Relaxed point defects in ZnSn2O5 (Cmcm)

Each is one defect in a periodic cell, named by the atoms that it adds and removes. Nearby atoms may have rearranged, and its site needn't be the most stable one. Unless it was free, the lattice is the bulk crystal's, which may come from another functional.

Fe in place of one Sn atom (FeO50Sn19Zn10, charge -2), loosely relaxed in r2SCAN:
80
Lattice="0 0 -10.2799 0 10.3261 0 9.842 5.1631 0" pbc="T T T"
O 3.939 3.178 -9.657
O 1.97 8.336 -9.654
O 5.901 8.341 -9.666
O 9.839 8.35 -9.671
O 7.877 13.503 -9.658
Sn 1.963 3.739 -9.593
Sn 5.907 3.738 -9.585
Sn 0.002 8.915 -9.588
Sn 3.936 8.904 -9.584
Sn 7.876 8.904 -9.594
O 1.977 5.693 -9.119
O 5.889 5.687 -9.112
O 9.829 5.702 -9.14
O 3.944 10.85 -9.105
O 7.869 10.856 -9.114
O 1.964 2.843 -7.717
Zn 1.93 7.044 -7.694
Zn 5.931 7.043 -7.702
Zn 9.841 7.057 -7.719
O 3.944 7.982 -7.713
O 7.869 8.002 -7.719
O 0.002 8.052 -7.688
Zn 3.909 12.212 -7.698
Zn 7.905 12.214 -7.693
O 5.91 13.146 -7.716
O 0.05 0.645 -6.276
O 1.912 5.676 -6.307
O 5.931 5.671 -6.317
O 3.924 10.83 -6.319
O 7.923 10.841 -6.307
O 3.921 3.176 -5.796
Sn 1.936 3.722 -5.788
Sn 5.891 3.728 -5.828
O 1.972 8.337 -5.763
O 5.923 8.336 -5.778
Sn 3.953 8.889 -5.826
Sn 7.906 8.886 -5.793
Sn 0.004 9.045 -5.785
O 7.874 13.505 -5.762
O -0.001 3.197 -5.735
Fe 9.828 6.645 -4.557
O 3.958 7.119 -4.553
O 5.886 12.286 -4.551
O 1.937 1.993 -4.498
Sn 1.968 6.583 -4.463
Sn 5.961 6.563 -4.453
O 7.917 7.131 -4.527
Sn 3.884 11.727 -4.455
Sn 7.875 11.745 -4.463
O 0.001 7.206 -4.448
O 5.872 4.614 -3.972
O 3.967 9.776 -3.973
O 9.828 15.117 -3.986
O 2.003 4.655 -3.947
O 7.847 9.813 -3.948
Zn 9.825 13.703 -2.677
O 0.001 2.347 -2.556
O 3.951 2.307 -2.555
Zn 1.854 3.229 -2.612
Zn 5.877 3.254 -2.576
O 1.999 7.495 -2.573
O 5.9 7.472 -2.565
Zn 3.963 8.423 -2.575
Zn 8.01 8.4 -2.606
O 7.842 12.656 -2.57
O 1.972 4.612 -1.177
O 5.914 4.617 -1.167
O 0.01 9.758 -1.174
O 3.934 9.781 -1.165
O 7.87 9.779 -1.175
Sn -0.001 1.396 -0.747
Sn 1.963 6.564 -0.708
Sn 5.907 6.567 -0.696
Sn 3.936 11.729 -0.689
Sn 7.879 11.729 -0.701
O 1.974 1.955 -0.584
O 0.001 7.12 -0.589
O 3.935 7.132 -0.613
O 7.867 7.12 -0.589
O 5.908 12.293 -0.602

Fe in place of one Sn atom (FeO50Sn19Zn10, atomic moments summing to 3.9 μB), relaxed in r2SCAN:
80
Lattice="0 0 -10.2799 0 10.3261 0 9.842 5.1631 0" pbc="T T T"
O 0.002 3.195 -9.869
O 1.93 8.329 -9.722
O 7.913 13.493 -9.721
Sn 1.95 3.744 -9.61
Sn 5.922 3.71 -9.558
Sn 0.001 8.93 -9.625
Sn 3.921 8.872 -9.559
Sn 7.894 8.908 -9.61
O 3.917 3.145 -9.519
O 5.927 8.309 -9.519
O 0.002 0.552 -9.156
O 1.834 5.687 -9.136
O 5.999 5.657 -9.091
O 3.842 10.819 -9.093
O 8.009 10.85 -9.136
Zn 0.002 1.857 -7.722
O 1.792 2.879 -7.706
Zn 1.893 7.013 -7.717
Zn 5.953 7.056 -7.714
O 3.802 7.958 -7.705
O 8.055 8.043 -7.706
O 0.001 8.102 -7.679
Zn 3.887 12.215 -7.713
Zn 7.945 12.177 -7.718
O 6.04 13.122 -7.705
O 1.771 5.707 -6.275
O 6.009 5.675 -6.337
O 3.836 10.836 -6.335
O 8.074 10.871 -6.277
O 0.002 0.659 -6.177
O 3.913 3.181 -5.937
Sn 5.905 3.735 -5.864
O 5.93 8.345 -5.938
Sn 3.938 8.896 -5.864
Sn 1.935 3.744 -5.788
Sn 7.908 8.908 -5.789
Sn 0.001 9.006 -5.776
O 1.932 8.4 -5.651
O 7.912 13.564 -5.65
O 0.001 3.137 -5.499
O 3.96 7.111 -4.693
O 5.883 12.276 -4.693
Fe 0.002 1.451 -4.455
O 2.01 2.02 -4.467
Sn 5.912 6.549 -4.479
O 7.831 7.186 -4.467
Sn 3.931 11.712 -4.478
Sn 1.984 6.601 -4.437
Sn 7.86 11.766 -4.438
O 0.002 7.293 -4.297
O 5.792 4.607 -4.006
O 2.069 4.665 -3.951
O 4.05 9.769 -4.007
O 7.77 9.83 -3.953
O 0.004 10.058 -3.94
O 9.838 7.424 -2.676
O 4.048 2.261 -2.562
Zn 1.995 3.234 -2.608
Zn 5.858 3.304 -2.58
O 5.796 7.42 -2.561
O 2.135 7.502 -2.568
Zn 7.85 8.4 -2.609
Zn 0.006 8.468 -2.588
Zn 3.995 8.465 -2.58
O 7.712 12.665 -2.568
O 2.08 4.611 -1.19
O 0.001 9.797 -1.209
O 7.763 9.775 -1.19
O 5.839 4.587 -1.135
O 4.005 9.749 -1.136
Sn 0 1.423 -0.774
O 0.002 7.149 -0.798
O 1.995 1.975 -0.688
Sn 5.894 6.533 -0.668
Sn 1.98 6.558 -0.716
O 7.848 7.139 -0.685
Sn 3.948 11.696 -0.67
Sn 7.864 11.723 -0.716
O 3.949 7.086 -0.454
O 5.894 12.251 -0.455

Fe in place of one Sn atom (FeO50Sn19Zn10, charge +2), loosely relaxed in r2SCAN:
80
Lattice="0 0 -10.2799 0 10.3261 0 9.842 5.1631 0" pbc="T T T"
O 3.946 3.158 -9.668
O 5.92 8.328 -9.702
O 0.006 3.155 -9.603
Sn 1.975 3.726 -9.596
Sn 5.896 3.747 -9.579
O 1.995 8.297 -9.579
Sn 0.006 8.893 -9.588
Sn 3.965 8.903 -9.574
Sn 7.884 8.894 -9.608
O 7.859 13.467 -9.63
O 2.034 5.669 -9.113
O 5.899 5.687 -9.106
O 9.841 5.668 -9.104
O 3.991 10.846 -9.1
O 7.81 10.837 -9.127
Zn 9.839 7.08 -7.753
O 2.007 2.835 -7.703
Zn 5.944 7.013 -7.7
Zn 1.989 7.054 -7.734
O 4.03 7.995 -7.669
O 7.837 8.014 -7.705
Zn 3.916 12.181 -7.7
Zn 7.852 12.206 -7.74
O 5.871 13.16 -7.667
O 9.822 13.184 -7.684
O 1.901 5.734 -6.302
O 6.016 5.684 -6.265
O 3.85 10.845 -6.271
O 7.951 10.906 -6.296
O 9.829 5.776 -6.239
Sn 1.919 3.781 -5.863
Sn 7.934 8.952 -5.856
O 0.004 3.117 -5.811
Sn 5.877 3.725 -5.792
Sn 0.004 8.936 -5.832
Sn 3.981 8.885 -5.799
O 1.977 8.366 -5.746
O 7.876 13.547 -5.683
O 3.858 3.151 -5.648
O 6.002 8.325 -5.624
Fe 0.008 1.374 -4.611
O 1.704 1.882 -4.528
O 3.96 7.124 -4.525
O 8.149 7.059 -4.495
O 5.889 12.284 -4.508
Sn 1.977 6.594 -4.43
Sn 5.95 6.558 -4.417
O 0.014 7.298 -4.412
Sn 3.904 11.719 -4.419
Sn 7.882 11.766 -4.423
O 1.907 4.623 -3.994
O 7.963 9.797 -3.988
O 0.018 10.069 -3.991
O 5.861 4.616 -3.943
O 3.949 9.775 -3.945
O 0.024 2.296 -2.601
O 3.801 2.318 -2.6
Zn 1.836 3.274 -2.587
O 1.984 7.49 -2.56
O 6.016 7.488 -2.6
Zn 0.021 8.45 -2.588
Zn 8.049 8.441 -2.592
O 7.878 12.671 -2.56
Zn 5.885 3.267 -2.535
Zn 3.967 8.43 -2.536
O 1.938 4.619 -1.177
O 5.918 4.635 -1.155
O 0.021 9.749 -1.178
O 3.907 9.792 -1.152
O 7.941 9.789 -1.188
Sn 0.011 1.373 -0.722
Sn 1.987 6.567 -0.687
Sn 5.939 6.575 -0.695
O 3.961 7.158 -0.675
Sn 3.918 11.733 -0.689
Sn 7.872 11.737 -0.698
O 5.888 12.323 -0.703
O 1.959 1.967 -0.57
O 0.012 7.134 -0.579
O 7.904 7.137 -0.606

Fe in place of one Sn atom (FeO50Sn19Zn10, charge -4), loosely relaxed in r2SCAN:
80
Lattice="0 0 -10.2799 0 10.3261 0 9.842 5.1631 0" pbc="T T T"
O 0 3.232 -9.853
O 7.907 13.546 -9.803
O 1.943 8.349 -9.704
Sn 1.955 3.749 -9.578
Sn 0.002 8.949 -9.63
Sn 7.899 8.932 -9.598
Sn 5.926 3.708 -9.54
O 5.939 8.33 -9.509
Sn 3.935 8.857 -9.534
O 3.929 3.17 -9.445
O 9.808 5.739 -9.179
O 1.821 5.704 -9.114
O 6.042 5.665 -9.084
O 3.87 10.815 -9.072
O 8.013 10.889 -9.13
O 1.773 2.853 -7.7
Zn 1.838 7.038 -7.674
Zn 9.822 7.02 -7.735
Zn 5.996 7.054 -7.694
O 3.837 7.904 -7.704
O 8.04 8.049 -7.702
Zn 3.87 12.218 -7.696
Zn 8.006 12.189 -7.669
O 6.099 13.095 -7.705
O 9.812 13.269 -7.704
O 6.042 5.644 -6.333
O 1.781 5.67 -6.284
O 3.844 10.794 -6.345
O 8.051 10.847 -6.266
O 9.776 5.897 -6.223
O 3.922 3.167 -5.993
Sn 5.918 3.697 -5.857
O 5.942 8.324 -5.927
Sn 3.937 8.847 -5.863
Sn 1.93 3.711 -5.776
Sn 7.922 8.886 -5.754
Sn 9.841 14.303 -5.752
O 1.922 8.332 -5.722
O 7.924 13.52 -5.636
O 0.003 3.323 -5.399
O 3.974 7.068 -4.716
O 5.864 12.243 -4.692
Fe 0.012 1.541 -4.453
O 1.993 1.985 -4.496
Sn 5.947 6.536 -4.47
Sn 3.905 11.685 -4.48
Sn 1.98 6.572 -4.442
O 7.869 7.159 -4.415
Sn 7.873 11.752 -4.421
O 0.012 7.12 -4.193
O 2.242 4.646 -3.951
O 5.788 4.584 -3.999
O 4.023 9.735 -4.002
O 7.637 9.823 -3.929
O 0.068 9.962 -3.929
Zn 0.067 8.513 -2.654
O 4.02 2.245 -2.552
O 0.055 2.436 -2.57
Zn 1.928 3.252 -2.614
Zn 5.817 3.279 -2.572
O 5.768 7.404 -2.557
O 2.198 7.487 -2.565
Zn 4.01 8.436 -2.569
Zn 7.986 8.406 -2.613
O 7.646 12.669 -2.568
O 2.116 4.607 -1.166
O 0.063 9.803 -1.207
O 7.771 9.789 -1.182
O 5.783 4.578 -1.128
O 4.017 9.733 -1.125
Sn 0.014 1.442 -0.793
O 0.016 7.142 -0.813
Sn 5.907 6.531 -0.67
Sn 1.985 6.564 -0.708
O 7.851 7.134 -0.693
Sn 3.949 11.684 -0.658
Sn 7.875 11.75 -0.728
O 2.014 1.958 -0.586
O 3.96 7.065 -0.415
O 5.886 12.239 -0.44

Fe in place of one Sn atom (FeO50Sn19Zn10, charge -1, atomic moments summing to 4.8 μB), relaxed in r2SCAN:
80
Lattice="0 0 -10.2799 0 10.3261 0 9.842 5.1631 0" pbc="T T T"
O 0.001 3.182 -9.672
O 3.947 3.177 -9.657
O 1.961 8.333 -9.665
O 5.897 8.34 -9.659
O 7.884 13.496 -9.664
Sn 1.97 3.739 -9.597
Sn 5.914 3.741 -9.585
Sn 0.002 8.918 -9.585
Sn 3.93 8.905 -9.587
Sn 7.873 8.903 -9.599
O 0 0.539 -9.113
O 1.944 5.687 -9.123
O 5.895 5.686 -9.108
O 3.949 10.848 -9.108
O 7.9 10.85 -9.125
O 1.992 2.839 -7.724
Zn 1.949 7.039 -7.711
Zn 9.839 7.049 -7.679
Zn 5.932 7.055 -7.71
O 0.002 8.016 -7.695
O 3.923 7.996 -7.708
O 7.854 8.005 -7.725
Zn 3.912 12.215 -7.709
Zn 7.896 12.198 -7.712
O 5.926 13.157 -7.707
O 0.001 0.557 -6.285
O 1.955 5.69 -6.31
O 5.948 5.692 -6.313
O 3.898 10.853 -6.311
O 7.893 10.853 -6.309
O 0.001 3.182 -5.852
O 3.924 3.19 -5.779
Sn 1.937 3.735 -5.815
Sn 5.899 3.748 -5.829
O 5.921 8.353 -5.778
Sn 3.945 8.911 -5.828
Sn 7.908 8.898 -5.815
Sn 0.002 8.971 -5.8
O 1.967 8.348 -5.74
O 7.879 13.512 -5.74
O 3.96 7.137 -4.56
O 5.884 12.3 -4.562
Fe 0.001 1.38 -4.468
O 1.933 2.007 -4.501
Sn 1.979 6.583 -4.46
Sn 5.952 6.585 -4.456
O 0.002 7.184 -4.465
O 7.91 7.171 -4.499
Sn 3.891 11.749 -4.455
Sn 7.866 11.749 -4.46
O 1.949 4.649 -3.966
O 5.883 4.637 -3.976
O 3.96 9.8 -3.976
O 7.892 9.816 -3.967
O 0.002 9.879 -3.965
O 3.962 2.311 -2.563
Zn 1.86 3.249 -2.604
Zn 5.88 3.279 -2.581
O 2.013 7.489 -2.574
O 5.877 7.475 -2.564
Zn 3.962 8.442 -2.579
Zn 7.982 8.416 -2.605
Zn 0.002 8.481 -2.608
O 7.827 12.656 -2.574
O 9.841 7.485 -2.537
O 1.989 4.613 -1.182
O 5.915 4.621 -1.164
O 0.001 9.778 -1.161
O 3.928 9.785 -1.164
O 7.854 9.778 -1.183
Sn 0 1.406 -0.704
Sn 1.967 6.561 -0.705
Sn 5.902 6.568 -0.69
Sn 3.94 11.731 -0.69
Sn 7.876 11.726 -0.706
O 1.98 1.965 -0.592
O 0.001 7.138 -0.646
O 3.933 7.129 -0.586
O 7.863 7.128 -0.593
O 5.909 12.292 -0.586

Fe in place of one Sn atom (FeO50Sn19Zn10, charge +1, atomic moments summing to 2.9 μB), loosely relaxed in r2SCAN:
80
Lattice="0 0 -10.2799 0 10.3261 0 9.842 5.1631 0" pbc="T T T"
O 0.001 3.193 -9.856
O 1.948 8.337 -9.711
O 7.897 13.5 -9.71
Sn 5.9 3.712 -9.561
Sn 1.948 3.762 -9.608
Sn 0.001 8.924 -9.631
Sn 3.944 8.876 -9.562
Sn 7.895 8.925 -9.606
O 3.901 3.138 -9.527
O 5.943 8.3 -9.526
O 0.002 0.548 -9.171
O 1.867 5.701 -9.122
O 6.009 5.656 -9.1
O 3.834 10.82 -9.102
O 7.976 10.865 -9.121
Zn 9.84 7.02 -7.75
O 1.797 2.881 -7.704
Zn 1.904 7.036 -7.71
Zn 5.955 7.028 -7.715
O 3.852 7.956 -7.696
O 8.046 8.045 -7.704
O 0.003 8.122 -7.679
Zn 3.88 12.193 -7.717
Zn 7.939 12.199 -7.707
O 5.993 13.118 -7.695
O 6.016 5.649 -6.329
O 1.766 5.723 -6.272
O 3.822 10.814 -6.332
O 8.083 10.885 -6.271
O 0.001 0.689 -6.185
O 3.872 3.132 -5.839
Sn 5.894 3.705 -5.845
Sn 1.925 3.766 -5.816
O 5.971 8.293 -5.844
Sn 3.95 8.87 -5.846
Sn 7.918 8.928 -5.815
Sn 0.002 9.023 -5.781
O 1.931 8.402 -5.649
O 7.914 13.565 -5.649
O 0.001 3.149 -5.502
O 3.963 7.086 -4.681
O 5.881 12.245 -4.685
Fe 0.002 1.51 -4.48
O 1.867 1.921 -4.505
Sn 5.938 6.524 -4.479
O 7.975 7.083 -4.506
Sn 3.906 11.689 -4.481
Sn 1.981 6.597 -4.424
Sn 7.864 11.76 -4.425
O 0.002 7.325 -4.282
O 2.04 4.636 -3.966
O 5.803 4.587 -3.995
O 4.04 9.753 -3.997
O 7.801 9.799 -3.965
O 0.004 10.151 -3.95
O 9.841 7.471 -2.703
O 3.973 2.263 -2.605
Zn 1.971 3.264 -2.583
Zn 5.833 3.283 -2.564
O 5.87 7.426 -2.603
O 2.131 7.499 -2.565
Zn 4.015 8.449 -2.566
Zn 7.878 8.427 -2.582
Zn 0.005 8.451 -2.575
O 7.713 12.662 -2.565
O 2.07 4.634 -1.182
O 0 9.797 -1.228
O 7.776 9.797 -1.181
O 5.815 4.591 -1.141
O 4.027 9.755 -1.142
Sn 0.001 1.42 -0.781
O 0.001 7.163 -0.767
O 1.981 1.99 -0.713
Sn 5.913 6.531 -0.678
Sn 1.99 6.577 -0.702
O 7.863 7.153 -0.708
Sn 3.93 11.696 -0.68
Sn 7.855 11.74 -0.702
O 3.971 7.112 -0.503
O 5.872 12.275 -0.503

One Zn vacancy (O50Sn20Zn9), relaxed in r2SCAN:
79
Lattice="0 0 -10.2799 0 10.3261 0 9.842 -15.4892 0" pbc="T T T"
O 5.862 -1.93 -9.908
O 3.977 3.237 -9.905
O 9.839 -12.303 -9.628
O 7.838 -7.148 -9.597
Sn 5.894 -6.528 -9.621
O 2.021 -2.016 -9.625
Sn 3.95 -1.362 -9.619
Sn 7.852 -11.761 -9.545
Sn 1.986 3.724 -9.541
Sn 0.011 8.801 -9.457
O 5.726 -4.594 -9.153
O 7.745 -9.801 -9.128
O 4.121 0.57 -9.149
O 2.102 5.681 -9.128
O 0.281 0.211 -8.389
Zn 7.753 -8.489 -7.708
O 5.817 -7.415 -7.71
Zn 5.838 -3.313 -7.712
O 4.025 -2.251 -7.71
O 7.492 -2.196 -7.713
Zn 4.003 1.851 -7.708
O 2.349 2.967 -7.707
Zn 2.089 7 -7.712
O 0 7.717 -7.71
O 9.56 -4.953 -7.03
O 7.74 -9.808 -6.292
O 5.72 -4.593 -6.271
O 4.115 0.569 -6.267
O 2.097 5.688 -6.291
Sn 9.831 -6.689 -5.963
Sn 7.856 -11.765 -5.878
Sn 1.99 3.728 -5.875
O 7.821 -7.179 -5.795
Sn 5.892 -6.525 -5.801
O 2.004 -1.985 -5.823
Sn 3.948 -1.365 -5.799
O 0.003 3.186 -5.792
O 5.865 -1.926 -5.515
O 3.98 3.233 -5.512
O 9.841 -8.354 -4.685
O 7.893 -3.264 -4.726
O 1.949 1.897 -4.727
Sn 7.89 -8.932 -4.453
Sn 0 1.545 -4.493
Sn 1.945 6.562 -4.455
Sn 5.893 -3.718 -4.416
Sn 3.948 1.441 -4.409
O 5.942 -8.334 -4.278
O 3.892 -3.159 -4.305
O 9.829 -5.594 -4.209
O 8.002 -10.877 -4.002
O 6.044 -5.657 -3.954
O 3.789 -0.497 -3.952
O 1.85 4.616 -4
Zn 7.862 -12.132 -2.571
O 8.094 -7.97 -2.568
Zn 6.094 -7.03 -2.571
O 6.134 -2.845 -2.573
Zn 3.747 -1.867 -2.568
O 0 2.313 -2.57
O 3.708 2.318 -2.567
Zn 1.98 3.358 -2.569
O 1.748 7.519 -2.572
Zn 0 8.629 -2.57
O 6.053 -5.661 -1.188
O 3.798 -0.494 -1.186
O 7.992 -10.873 -1.14
O 1.84 4.612 -1.138
O 3.9 -3.171 -0.862
O 0.013 9.895 -0.931
O 5.949 -8.322 -0.835
Sn 7.897 -8.927 -0.685
Sn 5.894 -3.722 -0.731
Sn 3.948 1.445 -0.724
Sn 1.952 6.557 -0.687
Sn 0 1.545 -0.647
O 0.001 7.136 -0.455
O 7.892 -3.266 -0.413
O 1.949 1.899 -0.414
